Relaxed structures: C2/c LaNbO4(010) on F-43m AlP(110)

3 cells of LaNbO4(010) on 4 of AlP(110), with [102] along [1-10]; the film is strained by +2.4% and −4.5% in the plane and +1.8% along its normal. The learned potential PET-MAD placed the film on the substrate, for up to three pairs of terminations. DFT then relaxed up to 6 Å on each side of the interface, with the rest of the substrate held and the rest of the film rigid, and the same atoms of each slab alone.

The interface (40 Al, 24 La, 24 Nb, 96 O and 40 P atoms), relaxed in r2SCAN+rVV10:
224
Lattice="-7.7267 0 0 -3.8633 -10.9272 0 0 0 56" pbc="T T F"
P -7.732 -9.705 7.249
P -3.868 -9.705 7.249
P -7.732 -4.241 7.249
P -3.868 -4.241 7.249
Al -9.663 -8.601 7.857
Al -5.799 -8.601 7.857
Al -5.799 -3.137 7.857
Al -1.936 -3.137 7.857
Al -7.728 -10.924 9.271
Al -3.864 -10.924 9.271
Al -7.728 -5.461 9.271
Al -3.864 -5.461 9.271
P -9.66 -6.829 9.366
P -5.797 -6.829 9.366
P -5.797 -1.365 9.366
P -1.934 -1.365 9.366
P -7.727 -9.585 11.264
P -3.863 -9.585 11.264
Al -9.657 -8.21 11.303
Al -5.794 -8.21 11.303
P -7.727 -4.122 11.264
P -3.863 -4.122 11.264
Al -5.794 -2.747 11.303
Al -1.93 -2.747 11.303
P -9.658 -6.83 13.211
P -5.795 -6.83 13.211
Al -7.727 -5.464 13.211
Al -3.863 -5.464 13.211
P -5.795 -1.366 13.211
P -1.932 -1.366 13.211
Al -3.863 0 13.211
Al 0 0 13.211
P -7.727 -9.561 15.143
P -3.863 -9.561 15.143
Al -9.658 -8.195 15.143
Al -5.795 -8.195 15.143
P -7.727 -4.098 15.143
P -3.863 -4.098 15.143
Al -5.795 -2.732 15.143
Al -1.932 -2.732 15.143
P -9.658 -6.83 17.074
P -5.795 -6.83 17.074
Al -7.727 -5.464 17.074
Al -3.863 -5.464 17.074
P -5.795 -1.366 17.074
P -1.932 -1.366 17.074
Al -3.863 0 17.074
Al 0 0 17.074
P -7.727 -9.561 19.006
P -3.863 -9.561 19.006
Al -9.658 -8.195 19.006
Al -5.795 -8.195 19.006
P -7.727 -4.098 19.006
P -3.863 -4.098 19.006
Al -5.795 -2.732 19.006
Al -1.932 -2.732 19.006
Al -7.725 -5.569 20.864
Al -3.856 -5.566 20.886
P -5.784 -1.285 20.904
P -1.937 -1.252 20.876
Al -7.732 -10.842 20.983
Al -3.851 -10.836 21.018
P -9.654 -6.935 20.998
P -5.79 -6.93 20.982
P -7.75 -3.972 22.558
P -3.833 -4.147 22.732
Al -5.734 -2.808 22.683
Al -1.99 -2.741 22.663
P -7.723 -9.579 23.047
P -3.85 -9.552 23.129
Al -9.615 -8.126 23.102
Al -5.819 -8.133 23.072
Al -7.76 -5.138 24.509
Al -7.715 -0.485 24.647
Al -3.819 -5.423 24.711
Al -3.864 -0.294 24.747
P -5.881 -6.514 24.752
P -5.739 -1.774 24.755
P -1.969 -1.734 24.752
P -9.539 -6.638 24.934
O -7.681 -4.109 26.089
O -3.79 -4.636 26.414
O -7.643 -0.493 26.497
O -3.873 -0.022 26.554
O -7.407 -8.345 26.721
O -4.094 -7.407 26.92
Nb -7.525 -2.42 26.975
La -3.652 -2.378 27.284
La -7.356 -6.162 27.45
La -3.429 -9.48 27.614
Nb -3.637 -5.933 27.82
Nb -7.391 -9.651 27.905
O -6.032 -2.652 28.047
O -1.268 -2.447 28.173
O -5.619 -9.897 28.536
O -9.61 -6.149 28.538
O -9.096 -9.5 28.798
O -5.285 -5.875 28.791
O -3.358 -3.983 29.159
O -3.845 -0.78 29.293
O -7.112 -7.784 29.36
O -7.657 -4.653 29.447
O -7.128 -0.208 29.457
O -3.767 -7.985 29.553
Nb -1.618 -4.174 30.056
Nb -5.449 -7.719 30.331
Nb -5.457 -0.366 30.271
La -5.536 -4.087 30.416
La -1.562 -0.503 30.413
La -9.286 -7.704 30.516
O -1.232 -2.729 31.154
O -2.043 -5.479 31.3
O -5.817 -1.876 31.295
O -5.786 -9.204 31.388
O -8.971 -9.935 31.468
O -5.203 -6.29 31.473
O -3.17 -8.128 32.406
O -7.733 -7.316 32.402
O -7.033 -4.486 32.406
O -3.869 -3.673 32.402
O -3.17 -0.843 32.406
O -7.733 -0.031 32.402
La -7.392 -9.544 33.306
La -3.529 -5.902 33.306
La -7.392 -2.259 33.306
Nb -3.526 -9.543 33.541
Nb -7.389 -5.901 33.541
Nb -3.526 -2.258 33.541
O -9.588 -9.748 34.423
O -5.193 -9.333 34.416
O -5.724 -6.106 34.423
O -9.056 -5.691 34.416
O -1.861 -2.463 34.423
O -5.193 -2.048 34.416
O -7.656 -7.93 35.183
O -3.26 -7.511 35.186
O -3.793 -4.288 35.183
O -7.123 -3.868 35.186
O -7.656 -0.645 35.183
O -3.26 -0.226 35.186
Nb -9.322 -7.725 36.062
Nb -5.458 -4.083 36.062
Nb -1.595 -0.44 36.062
La -5.458 -7.722 36.298
La -1.594 -4.08 36.298
La -5.458 -0.438 36.298
O -5.105 -9.951 37.197
O -9.667 -9.139 37.202
O -8.969 -6.308 37.197
O -5.804 -5.497 37.202
O -5.105 -2.666 37.197
O -1.94 -1.854 37.202
O -7.033 -8.128 38.244
O -3.869 -7.316 38.239
O -3.17 -4.486 38.244
O -7.733 -3.673 38.239
O -7.033 -0.843 38.244
O -3.869 -0.031 38.239
La -3.529 -9.544 39.143
La -7.392 -5.902 39.143
La -3.529 -2.259 39.143
Nb -7.389 -9.543 39.378
Nb -3.526 -5.901 39.378
Nb -7.389 -2.258 39.378
O -5.724 -9.748 40.261
O -9.056 -9.333 40.253
O -9.588 -6.106 40.261
O -5.193 -5.691 40.253
O -5.724 -2.463 40.261
O -1.329 -2.048 40.253
O -3.793 -7.93 41.02
O -7.123 -7.511 41.023
O -7.656 -4.288 41.02
O -3.26 -3.868 41.023
O -3.793 -0.645 41.02
O -7.123 -0.226 41.023
Nb -5.458 -7.725 41.9
Nb -1.595 -4.083 41.9
Nb -5.458 -0.44 41.9
La -9.321 -7.722 42.135
La -5.458 -4.08 42.135
La -1.594 -0.438 42.135
O -8.969 -9.951 43.034
O -5.804 -9.139 43.04
O -5.105 -6.308 43.034
O -9.667 -5.497 43.04
O -1.242 -2.666 43.034
O -5.804 -1.854 43.04
O -3.181 -8.137 44.08
O -7.73 -7.31 44.079
O -7.044 -4.495 44.08
O -3.867 -3.668 44.079
O -3.181 -0.852 44.08
O -7.73 -0.025 44.079
La -7.393 -9.545 44.965
La -3.53 -5.903 44.965
La -7.393 -2.26 44.965
Nb -3.529 -9.543 45.227
Nb -7.393 -5.901 45.227
Nb -3.529 -2.259 45.227
O -9.551 -9.74 46.056
O -5.238 -9.36 46.055
O -5.687 -6.098 46.056
O -9.101 -5.718 46.055
O -1.824 -2.455 46.056
O -5.238 -2.075 46.055
O -7.591 -7.836 46.848
O -3.332 -7.624 46.841
O -3.727 -4.194 46.848
O -7.195 -3.982 46.841
O -7.591 -0.551 46.848
O -3.332 -0.34 46.841
Nb -9.327 -7.731 47.676
Nb -5.463 -4.088 47.676
Nb -1.6 -0.446 47.676
La -5.463 -7.729 47.918
La -1.599 -4.087 47.918
La -5.463 -0.444 47.918
O -5.406 -9.936 48.793
O -9.388 -9.167 48.793
O -9.269 -6.294 48.793
O -5.525 -5.525 48.793
O -5.406 -2.652 48.793
O -1.662 -1.882 48.793

The strained slab of C2/c LaNbO4(010) alone (24 La, 24 Nb and 96 O atoms), relaxed in r2SCAN+rVV10:
144
Lattice="-7.7267 0 0 -3.8633 -10.9272 0 0 0 35.84" pbc="T T F"
O -7.331 -8.116 6.837
O -3.544 -7.333 6.837
O -3.467 -4.473 6.837
O -7.408 -3.691 6.837
O -7.331 -0.831 6.836
O -3.544 -0.048 6.837
La -3.502 -9.546 7.708
La -7.365 -5.903 7.708
La -3.502 -2.261 7.707
Nb -7.366 -9.546 7.958
Nb -3.503 -5.903 7.958
Nb -7.366 -2.261 7.958
O -5.617 -9.633 8.783
O -9.114 -9.459 8.787
O -9.48 -5.991 8.783
O -5.251 -5.817 8.787
O -5.617 -2.349 8.783
O -1.387 -2.174 8.787
O -3.72 -7.892 9.573
O -7.147 -7.557 9.572
O -7.583 -4.25 9.573
O -3.283 -3.915 9.572
O -3.72 -0.608 9.573
O -7.147 -0.272 9.572
Nb -5.433 -7.721 10.404
Nb -1.569 -4.079 10.404
Nb -5.433 -0.436 10.404
La -9.296 -7.721 10.67
La -5.432 -4.079 10.669
La -1.569 -0.436 10.67
O -8.967 -9.957 11.559
O -5.758 -9.128 11.559
O -5.103 -6.314 11.559
O -9.621 -5.486 11.559
O -1.24 -2.672 11.559
O -5.757 -1.843 11.559
O -3.145 -8.125 12.607
O -7.708 -7.313 12.603
O -7.008 -4.483 12.607
O -3.844 -3.671 12.603
O -3.145 -0.841 12.607
O -7.708 -0.029 12.603
La -7.367 -9.541 13.507
La -3.503 -5.899 13.507
La -7.367 -2.257 13.507
Nb -3.501 -9.54 13.742
Nb -7.364 -5.898 13.742
Nb -3.501 -2.256 13.742
O -9.562 -9.746 14.624
O -5.167 -9.331 14.616
O -5.699 -6.103 14.624
O -9.031 -5.688 14.616
O -1.836 -2.461 14.624
O -5.167 -2.046 14.616
O -7.631 -7.928 15.384
O -3.235 -7.508 15.387
O -3.768 -4.285 15.384
O -7.098 -3.866 15.387
O -7.631 -0.643 15.384
O -3.235 -0.224 15.387
Nb -9.296 -7.723 16.263
Nb -5.433 -4.08 16.263
Nb -1.57 -0.438 16.263
La -5.433 -7.72 16.498
La -1.569 -4.077 16.498
La -5.433 -0.435 16.498
O -5.08 -9.948 17.398
O -9.642 -9.136 17.403
O -8.944 -6.306 17.398
O -5.778 -5.494 17.403
O -5.08 -2.664 17.398
O -1.915 -1.852 17.403
O -7.008 -8.125 18.444
O -3.844 -7.313 18.44
O -3.145 -4.483 18.444
O -7.708 -3.671 18.44
O -7.008 -0.841 18.444
O -3.844 -0.029 18.44
La -3.503 -9.541 19.344
La -7.367 -5.899 19.344
La -3.503 -2.257 19.344
Nb -7.364 -9.54 19.579
Nb -3.501 -5.898 19.579
Nb -7.364 -2.256 19.579
O -5.699 -9.746 20.461
O -9.031 -9.331 20.454
O -9.562 -6.103 20.461
O -5.167 -5.688 20.454
O -5.699 -2.461 20.461
O -1.304 -2.046 20.454
O -3.768 -7.928 21.221
O -7.098 -7.508 21.224
O -7.631 -4.285 21.221
O -3.235 -3.866 21.224
O -3.768 -0.643 21.221
O -7.098 -0.224 21.224
Nb -5.433 -7.723 22.1
Nb -1.57 -4.08 22.1
Nb -5.433 -0.438 22.1
La -9.296 -7.72 22.336
La -5.433 -4.077 22.336
La -1.569 -0.435 22.336
O -8.944 -9.948 23.235
O -5.778 -9.136 23.24
O -5.08 -6.306 23.235
O -9.642 -5.494 23.24
O -1.217 -2.664 23.235
O -5.778 -1.852 23.24
O -3.155 -8.135 24.281
O -7.705 -7.308 24.279
O -7.019 -4.492 24.281
O -3.842 -3.665 24.279
O -3.155 -0.85 24.281
O -7.705 -0.023 24.279
La -7.368 -9.543 25.165
La -3.505 -5.9 25.165
La -7.368 -2.258 25.165
Nb -3.504 -9.541 25.427
Nb -7.368 -5.899 25.427
Nb -3.504 -2.256 25.427
O -9.525 -9.737 26.257
O -5.212 -9.357 26.256
O -5.662 -6.095 26.257
O -9.076 -5.715 26.256
O -1.799 -2.453 26.257
O -5.212 -2.073 26.256
O -7.565 -7.834 27.049
O -3.306 -7.622 27.041
O -3.702 -4.191 27.049
O -7.17 -3.979 27.041
O -7.565 -0.549 27.049
O -3.306 -0.337 27.041
Nb -9.301 -7.728 27.877
Nb -5.438 -4.086 27.877
Nb -1.575 -0.443 27.877
La -5.437 -7.726 28.119
La -1.574 -4.084 28.119
La -5.437 -0.442 28.119
O -5.38 -9.934 28.994
O -9.363 -9.165 28.993
O -9.244 -6.292 28.994
O -5.5 -5.522 28.993
O -5.38 -2.649 28.994
O -1.637 -1.88 28.993
